Relaxed surfaces of GaN (F-43m)

Miller indices refer to the conventional cell with roughly a = 4.5 Å. A slab's termination, or an adsorbate's site, needn't be the most stable one. Unless it was free, the lattice is the bulk crystal's, which may come from another functional.

A (110) slab (10 Ga and 10 N atoms), relaxed in r2SCAN:
20
Lattice="3.1804 0 0 0 4.4978 0 0 0 28.2519" pbc="T T F"
N 1.59 1.092 6.949
Ga 0 0.195 7.174
Ga 1.59 2.238 8.511
N 0 3.34 8.55
N 1.59 1.109 10.146
Ga 0 4.482 10.165
Ga 1.59 2.226 11.735
N 0 3.351 11.743
N 1.59 1.104 13.331
Ga 0 4.478 13.333
Ga 1.59 2.229 14.919
N 0 3.353 14.921
N 1.59 1.102 16.509
Ga 0 4.474 16.517
Ga 1.59 2.233 18.087
N 0 3.358 18.106
N 1.59 1.092 19.702
Ga 0 4.487 19.74
Ga 1.59 2.444 21.078
N 0 3.34 21.302

A (331) slab (15 Ga and 15 N atoms), relaxed in r2SCAN with the first 12 atoms held:
30
Lattice="3.1804 0 0 1.5902 6.9316 0 0 0 28.644" pbc="T T F"
Ga 1.59 3.283 11.355
N 0 0 12.129
Ga 3.18 5.837 12.387
N 1.59 2.554 13.161
Ga 3.18 1.459 13.419
N 3.18 5.107 14.193
Ga 1.59 4.013 14.451
N 3.18 0.73 15.225
Ga 3.18 6.567 15.483
N 1.59 3.283 16.257
Ga 3.18 2.189 16.515
N 3.18 5.837 17.289
N 1.59 1.021 7.001
Ga 3.18 0.229 7.416
Ga 1.59 2.606 8.123
N 3.18 3.595 8.122
N 1.59 6.169 9.072
Ga 3.18 5.073 9.275
N 1.59 1.826 10.088
Ga 3.18 0.756 10.316
N 3.18 4.378 11.145
Ga 1.59 4.737 17.512
N 3.18 1.465 18.346
Ga 1.59 0.372 18.538
N 1.59 4.011 19.368
Ga 3.18 2.933 19.651
N 3.18 6.547 20.457
Ga 1.59 5.476 20.59
Ga 1.59 1.28 21.452
N 3.18 2.2 21.456
